Relaxed surfaces of W9C4 (R32)

Miller indices refer to the conventional cell with roughly a = 9.0 Å, c = 14.3 Å. A slab's termination, or an adsorbate's site, needn't be the most stable one. Unless it was free, the lattice is the bulk crystal's, which may come from another functional.

A (10-11) slab (16 C and 36 W atoms), relaxed in r2SCAN with the first 18 atoms held:
52
Lattice="7.0262 0 0 -1.2761 6.9093 0 0 0 27.4781" pbc="T T F"
C 0.327 1.691 11.93
C 2.237 3.986 11.93
W 1.726 0.427 12.903
W 3.703 2.784 12.856
W 5.643 5.124 12.916
C 3.829 0.707 13.062
W 5.921 0.902 13.252
W 0.771 3.255 13.259
W 2.689 5.541 13.281
C 4.147 4.338 14.197
W 0.46 5.475 15.091
W 3.663 0.868 15.16
W 5.579 3.153 15.18
C 5.75 1.062 15.343
C 0.645 3.371 15.343
W 0.811 1.273 15.506
W 4.663 5.884 15.527
W 2.749 3.571 15.596
C 5.413 3.27 7.554
C 1.951 2.31 8.299
C -1.262 6.877 8.253
W -0.17 2.095 8.431
W 1.624 4.344 8.558
W 3.707 6.852 8.573
W 4.034 2.509 8.723
W 6.025 4.824 8.667
W 2.031 0.278 8.75
C 2.214 5.962 9.675
W 6.88 0.132 10.568
W 1.757 2.413 10.586
W 3.676 4.712 10.562
C 5.751 4.937 10.757
W 5.846 2.811 10.935
W 3.977 0.644 10.958
W 0.781 5.218 11.04
C 2.233 0.075 16.482
W 5.569 1.239 17.436
W 2.391 5.766 17.401
W 0.542 3.457 17.47
C 4.465 6.029 17.626
W 2.753 1.65 17.812
W 4.576 3.902 17.784
W -0.487 6.291 17.847
C 6.166 2.741 18.847
C 0.976 4.969 18.857
W 0.608 1.399 19.546
W 2.614 3.82 19.578
W 4.306 6.174 19.661
W 4.652 1.873 19.933
W 1.623 6.633 19.897
W -0.722 4.468 19.959
C 2.569 1.796 20.181

A (10-11) slab (32 C and 72 W atoms), relaxed in r2SCAN with the first 38 atoms held:
104
Lattice="7.0262 0 0 2.5521 13.8186 0 0 0 28.3944" pbc="T T F"
C 4.789 3.986 11.93
C 2.879 6.28 11.93
C 6.065 10.895 11.93
C 4.155 13.19 11.93
W 5.29 0.429 12.916
W 3.342 2.762 12.856
W 1.383 5.135 12.903
W 6.566 7.338 12.916
W 4.618 9.671 12.856
W 2.659 12.044 12.903
C 1.276 3.016 13.062
C 2.552 9.925 13.062
W 1.087 0.923 13.252
W 6.237 3.259 13.281
W 4.337 5.56 13.259
W 2.363 7.832 13.252
W 7.513 10.168 13.281
W 5.613 12.469 13.259
C 4.789 2.044 14.197
C 6.065 8.953 14.197
W 6.577 5.463 15.091
W 7.853 12.372 15.091
W 3.363 0.851 15.18
W 1.465 3.149 15.16
W 4.639 7.76 15.18
W 2.741 10.059 15.16
C 1.276 1.062 15.343
C 4.473 5.663 15.343
C 2.552 7.971 15.343
C 5.75 12.572 15.343
W 6.215 1.256 15.527
W 2.381 5.881 15.506
W 7.491 8.165 15.527
W 3.657 12.79 15.506
W 4.288 3.558 15.596
W 5.564 10.467 15.596
C 0.949 4.695 16.489
C 2.225 11.604 16.489
C 4.777 7.898 7.554
C 9.534 13.812 8.208
C 3.185 4.52 8.305
C 8.283 6.891 8.255
C 4.482 11.516 8.293
W 3.388 6.678 8.429
W 7.329 2 8.512
W 5.239 4.497 8.549
W 6.529 11.501 8.533
W 4.641 13.651 8.514
W 8.649 8.917 8.582
W 6.211 7.018 8.669
W 4.313 9.415 8.709
W 2.476 11.79 8.748
W 4.944 0.116 8.75
W 1.175 4.857 8.752
W 2.963 2.46 8.861
C 8.006 10.564 9.628
C 6.736 3.621 9.659
W 0.181 0.143 10.564
W 5.237 2.443 10.56
W 3.33 4.732 10.584
W 1.431 7.021 10.566
W 6.519 9.344 10.562
W 4.614 11.654 10.577
C 5.095 0.352 10.77
C 6.36 7.264 10.756
W 1.194 2.855 10.942
W 4.251 7.564 10.933
W 2.995 0.645 10.976
W 6.257 5.187 11.016
W 2.455 9.8 10.956
W 7.554 12.092 11.032
W 1.454 1.19 17.44
W 6.504 3.519 17.429
W 2.769 8.134 17.422
W 7.792 10.409 17.391
W 4.59 5.758 17.458
W 5.854 12.669 17.459
C 6.388 1.426 17.641
C 7.677 8.336 17.619
W 4.288 1.683 17.791
W 2.418 3.906 17.783
W 5.557 8.631 17.769
W 3.684 10.819 17.817
W 8.84 13.148 17.832
W 7.577 6.25 17.855
C 4.142 7.292 18.807
C 7.259 11.919 18.806
C 2.887 0.353 18.858
C 6.017 5.114 18.854
W 2.585 6.096 19.53
W 5.84 10.547 19.606
W 3.863 12.968 19.567
W 6.524 1.529 19.731
W 4.605 3.76 19.681
W 7.872 8.478 19.65
W 2.265 2.037 19.845
W 3.562 8.912 19.935
W 8.78 11.035 19.906
W 7.457 4.172 20.006
W 5.79 6.908 19.951
W 7.077 13.561 19.957
C 2.551 4.097 20.149
C 3.843 10.969 20.189
C 6.031 3.097 20.907

A (11-23) slab (32 C and 72 W atoms), relaxed in r2SCAN with the first 41 atoms held:
104
Lattice="7.0262 0 0 -1.2761 14.4687 0 0 0 27.8012" pbc="T T F"
W 1.413 0.352 11.748
W 3.305 5.156 11.683
W 5.285 10.008 11.697
C 4.801 3.687 12.001
C -0.315 8.492 12.001
C 1.595 13.328 11.989
W 1.132 6.988 12.235
W 6.2 2.113 12.263
W 3.027 11.819 12.296
C 1.277 2.285 12.535
C 3.198 7.099 12.543
C 5.119 11.934 12.543
W 3.369 2.367 12.794
W 5.264 7.225 12.844
W 0.196 11.991 12.859
C -0.315 5.71 13.083
W 1.151 4.214 13.333
W 4.934 13.908 13.313
W 3.009 9.035 13.362
W 5.245 4.439 13.911
W 0.186 9.311 13.892
W 2.111 14.063 13.89
W 4.983 11.041 14.429
W 1.111 1.437 14.46
W 3.091 6.249 14.49
C 3.198 1.521 14.713
W 2.029 11.248 14.943
W 5.285 1.631 14.957
W 0.137 6.444 15.009
C 1.595 4.951 15.249
C 6.711 0.115 15.261
C 3.525 9.778 15.261
W 4.923 8.205 15.523
W -0.144 13.08 15.495
W 3.027 3.442 15.556
C 5.119 3.557 15.803
C 0.001 8.377 15.795
C 1.922 13.191 15.803
W 0.196 3.614 16.12
W 2.093 8.458 16.055
W 3.987 13.317 16.105
W 4.645 1.892 7.616
W 1.337 12.245 7.597
C 4.532 3.897 7.935
W -0.879 13.343 8.077
W 2.445 3.685 8.187
W 4.466 8.552 8.38
C 0.92 2.35 8.497
C 2.898 7.132 8.501
C 4.716 11.99 8.527
W 6.541 3.894 8.617
W 3.327 13.504 8.63
W 1.442 8.61 8.721
W 2.342 0.925 8.941
C 1.266 10.648 8.95
W 4.339 5.676 9.081
C 6.433 5.87 9.144
W -0.866 10.587 9.073
C 4.455 0.994 9.358
W 1.482 5.886 9.541
W 3.357 10.72 9.492
W 6.551 1.245 9.612
C -0.378 14.126 9.866
W 6.287 7.732 10.028
W 4.252 2.952 10.101
W 1.064 12.53 10.094
W 1.467 3.204 10.647
W 3.326 7.963 10.62
W 5.203 12.823 10.668
W 1.103 9.818 11.131
W 6.256 4.919 11.172
W 4.337 0.174 11.251
C 3.194 9.908 11.44
C 5.442 11.819 16.339
W 3.009 0.645 16.63
W 4.912 5.511 16.565
W -0.136 10.304 16.595
W 0.213 0.939 17.138
W 2.133 5.639 17.153
W 4.027 10.477 17.169
W 5.034 2.666 17.69
W -0.209 7.545 17.758
W 1.742 12.337 17.776
C 1.913 7.615 17.921
W 2.098 2.923 18.276
W 4.011 7.731 18.292
W -1.104 12.522 18.276
C 3.567 1.369 18.493
C 5.444 6.262 18.643
W -0.169 4.711 18.666
W 1.796 9.578 18.688
C 0.36 11.083 18.729
W 3.792 14.341 18.728
W 2.073 0.076 19.107
W 5.894 9.723 19.051
W 4.004 4.892 19.162
C 1.868 4.72 19.319
C 3.811 9.602 19.314
C -1.222 14.375 19.289
W 3.645 11.713 19.414
W -0.08 1.953 19.569
W 1.768 6.673 19.644
C 5.557 3.557 19.826
W 4.129 2.189 20.172

A (01-12) slab (16 C and 36 W atoms), relaxed in r2SCAN with the first 18 atoms held:
52
Lattice="7.0262 0 0 0 8.989 0 0 0 24.0963" pbc="T T F"
W 4.979 3.01 10.842
W 4.961 5.994 10.825
W 4.939 0.014 10.885
C 0 0 11.152
C 3.513 4.494 11.152
C 0 5.985 11.152
C 3.513 7.48 11.152
W 2.087 0.014 11.418
W 2.047 3.01 11.462
W 2.066 5.994 11.479
W 6.855 1.484 12.634
W 6.837 7.492 12.618
W 6.92 4.486 12.658
C 1.921 1.502 12.905
C 5.423 3.002 12.895
W 4.025 1.44 13.221
W 3.965 4.48 13.212
W 4.014 7.557 13.212
C 6.733 7.433 7.421
W 0.836 2.99 7.497
W 1.19 5.928 7.616
C 3.2 5.976 7.609
W 1.134 0.021 7.714
W 5.207 6.021 8.046
W 5.411 3.228 8.139
W 5.313 8.829 8.13
W 3.028 7.597 9.025
W 3.081 4.453 9.08
W 2.988 1.471 9.168
C 5.087 1.509 9.319
C 1.587 3.011 9.389
W 0.154 1.446 9.638
W 0.142 4.517 9.647
W 0.141 7.47 9.664
W 1.719 3.04 14.331
W 1.749 5.916 14.306
W 1.808 0.054 14.404
C 0.351 7.494 14.648
C 3.828 6.003 14.652
W 5.887 0.004 14.893
W 5.906 5.989 14.901
W 5.884 2.997 14.969
W 3.629 7.673 15.875
W 3.699 1.524 16.021
W 3.719 4.448 16.012
W 0.698 4.582 16.445
C 5.739 1.429 16.472
W 0.782 1.532 16.454
C 5.693 4.585 16.472
W 1.076 7.376 16.502
C 2.232 3.079 16.577
C 2.293 0.084 16.717

A (01-11) slab (40 C and 90 W atoms), relaxed in r2SCAN with the first 48 atoms held:
130
Lattice="8.989 0 0 -4.4945 16.2017 0 0 0 26.1297" pbc="T T F"
W 5.935 6.044 10.941
W 1.499 11.403 10.949
W 1.484 0.642 10.998
W 4.486 0.589 11.042
W 7.492 0.653 10.977
W -0.014 5.991 10.969
W 3.062 6.038 10.954
W -1.485 11.391 10.971
W 4.508 11.443 10.999
C 5.996 4.157 11.921
C 1.491 9.554 11.927
C 4.494 9.554 11.927
C -2.993 14.952 11.932
W -0.008 2.318 12.812
W 2.997 2.254 12.877
W 5.978 2.265 12.856
W -1.485 7.718 12.883
W 1.499 7.706 12.905
W 4.508 7.666 12.855
W -3.054 13.064 12.913
W -0.014 13.118 12.885
W 3.062 13.071 12.9
C 7.496 0.826 13.073
C 0 6.231 13.065
C 2.986 6.231 13.065
C -1.493 11.636 13.057
W 7.504 4.743 13.246
W 1.499 4.755 13.224
W 4.48 15.545 13.245
W -1.432 15.592 13.229
W 1.44 15.599 13.217
W 4.508 4.795 13.275
W -0.008 10.143 13.317
W 2.997 10.208 13.253
W 5.978 10.196 13.273
C 1.491 2.907 14.203
C 4.494 2.907 14.203
C 5.996 8.305 14.208
C 1.502 13.711 14.197
W 4.508 1.019 15.131
W 1.484 11.819 15.132
W 4.486 11.873 15.088
W 1.499 1.059 15.181
W 7.504 1.071 15.159
W 3.062 6.424 15.176
W 5.935 6.417 15.188
W -0.014 6.47 15.16
W -1.497 11.808 15.153
C 1.515 1.286 7.525
C 5.832 6.641 7.508
C 0.012 6.659 7.514
C -1.483 14.101 8.24
C 4.523 3.313 8.292
C 7.553 3.341 8.296
C 2.944 8.762 8.28
W -0.026 4.881 8.432
W 2.881 15.331 8.437
W -2.908 15.673 8.408
W 6.022 4.829 8.48
W 4.35 10.305 8.526
W 1.569 10.386 8.548
W 3.136 4.844 8.602
W -1.592 7.262 8.568
W -1.083 10.202 8.592
W -0.088 15.654 8.554
W 3.098 1.806 8.679
W 0.08 1.906 8.741
W 4.429 7.28 8.724
W 1.429 7.371 8.719
W 6.052 1.981 8.771
W 0.006 12.711 8.759
W 3.059 12.682 8.753
W -2.962 12.752 8.871
C -2.914 10.76 9.515
C 6.026 0.047 9.649
C 4.442 16.187 9.562
C 1.504 5.457 9.665
W 0.009 8.901 10.539
W 1.436 3.494 10.593
W 4.522 3.535 10.573
W 7.53 3.515 10.644
W 3.001 8.936 10.586
W 5.962 8.903 10.553
W 4.537 14.306 10.559
W -1.497 14.364 10.59
C -1.515 7.458 10.738
W 1.505 14.373 10.657
C 3.008 2.069 10.75
C 0.01 12.884 10.783
C 2.989 12.875 10.784
C -1.506 15.786 15.349
C 7.48 4.999 15.364
C 3.001 10.384 15.379
C 4.498 15.787 15.355
W -1.463 8.932 15.501
W 4.493 8.901 15.545
W -2.999 14.294 15.487
W 2.995 14.305 15.543
W 0.02 3.54 15.574
W 3.002 3.539 15.561
W 5.947 3.561 15.592
W 1.438 8.958 15.554
W 0.039 14.353 15.578
C 1.511 6.994 16.528
C -2.966 12.401 16.495
C 6.07 1.705 16.607
C -0.053 12.451 16.568
W 1.438 5.031 17.324
W 4.451 5.205 17.308
W 1.521 15.916 17.254
W 7.468 5.241 17.394
W 0.067 10.522 17.397
W 6.026 10.454 17.35
W -1.44 15.978 17.38
W 4.476 15.985 17.374
W 3.089 10.622 17.451
W 1.556 2.093 17.595
W 4.35 2.192 17.613
W 7.873 2.367 17.57
W -0.151 7.547 17.615
W 3.157 7.562 17.61
W 5.984 7.602 17.582
W 4.394 13.01 17.571
W 1.58 12.975 17.721
W -1.605 13.326 17.691
C -1.477 9.101 17.845
C 2.962 3.723 17.863
C 4.499 9.127 17.865
C 3 14.566 17.886
C 1.506 11.158 18.603

A (12-32) slab (32 C and 72 W atoms), relaxed in r2SCAN with the first 41 atoms held:
104
Lattice="10.8012 0 0 1.6602 11.2877 0 0 0 25.5959" pbc="T T F"
W 3.149 7.549 10.936
W 5.583 0.065 10.954
W 9.741 3.808 11.046
C 6.231 2.065 11.132
C 2.91 3.946 11.126
C 10.389 5.827 11.122
C 7.061 7.709 11.132
W 2.713 0.335 11.223
W 6.89 4.062 11.284
W 10.973 7.855 11.338
W 4.335 2.613 11.878
W 8.53 6.417 11.908
W 1.831 10.163 11.885
C 0.83 0.863 12.045
C 5.811 10.284 12.041
W 1.426 2.876 12.177
W 5.592 6.615 12.168
W 9.781 10.324 12.194
W 9.748 1.513 12.774
W 3.141 5.2 12.807
W 7.295 8.984 12.789
C 7.061 5.317 12.949
C 3.733 7.213 12.948
W 6.878 1.7 13.106
W 10.981 5.422 13.099
W 4.385 9.202 13.122
W 8.55 3.97 13.655
W 1.843 7.774 13.672
W 4.341 0.229 13.765
C 8.311 0.366 13.844
C 4.988 2.247 13.841
C 1.66 4.129 13.851
W 9.774 8.044 13.941
C 2.49 9.773 13.851
W 1.49 0.483 14.002
W 5.572 4.275 14.056
W 3.129 2.838 14.626
W 7.231 6.584 14.604
W 11.396 10.322 14.597
C 11.211 6.705 14.759
C 7.891 8.572 14.763
C 2.084 3.166 7.476
W 1.515 1.231 7.643
C 5.371 1.155 7.661
W 9.318 1.146 7.861
W 2.658 5.105 7.936
W 6.938 8.865 7.987
C 11.479 5.715 8.162
C 4.931 9.402 8.22
C 1.67 11.103 8.159
W 11.049 3.678 8.326
C 8.311 7.434 8.329
W 8.464 11.259 8.297
W 4.263 7.386 8.504
W 3.922 0.123 8.6
W 1.58 7.518 8.734
W 8.167 3.983 8.868
C 6.171 4.459 9.093
W 9.694 6.164 9.145
W 5.584 2.463 9.187
W 3.132 10.023 9.161
C 9.57 2.531 9.29
W 2.759 2.587 9.495
W 6.773 6.434 9.469
W 11.059 10.26 9.501
W 0.258 1.244 10.039
W 4.36 5.056 9.991
W 8.564 8.722 10.065
C 1.671 8.902 10.249
C 9.116 10.746 10.21
W 8.136 1.455 10.424
W 1.469 5.252 10.35
W 5.596 9.023 10.351
W 11.008 3.026 14.841
W 4.35 6.77 14.919
W 8.495 10.596 14.914
W 1.864 5.36 15.542
W 8.538 1.605 15.56
C 9.162 3.651 15.649
W 5.987 9.18 15.561
C 1.687 1.685 15.707
W 3.102 9.401 15.841
W 5.496 1.832 15.896
W 9.77 5.653 15.874
W 3.26 0.304 16.215
W 7.268 4.282 16.342
W 11.456 7.966 16.41
W 10.873 0.667 16.574
W 8.635 8.179 16.618
C 7.011 0.572 16.732
W 4.399 4.417 16.718
C 7.952 6.2 16.808
C 4.521 8.195 16.75
C 12.123 9.924 16.819
W 5.959 6.739 17.026
W 10.121 10.374 17.093
W 1.7 3.09 17.168
W 7.164 10.638 17.341
W 3.053 6.875 17.351
W 9.807 3.15 17.507
C 5.833 3.274 17.584
C 2.561 4.903 17.714
W 11.352 5.461 17.906
W 7.365 2.111 18.015
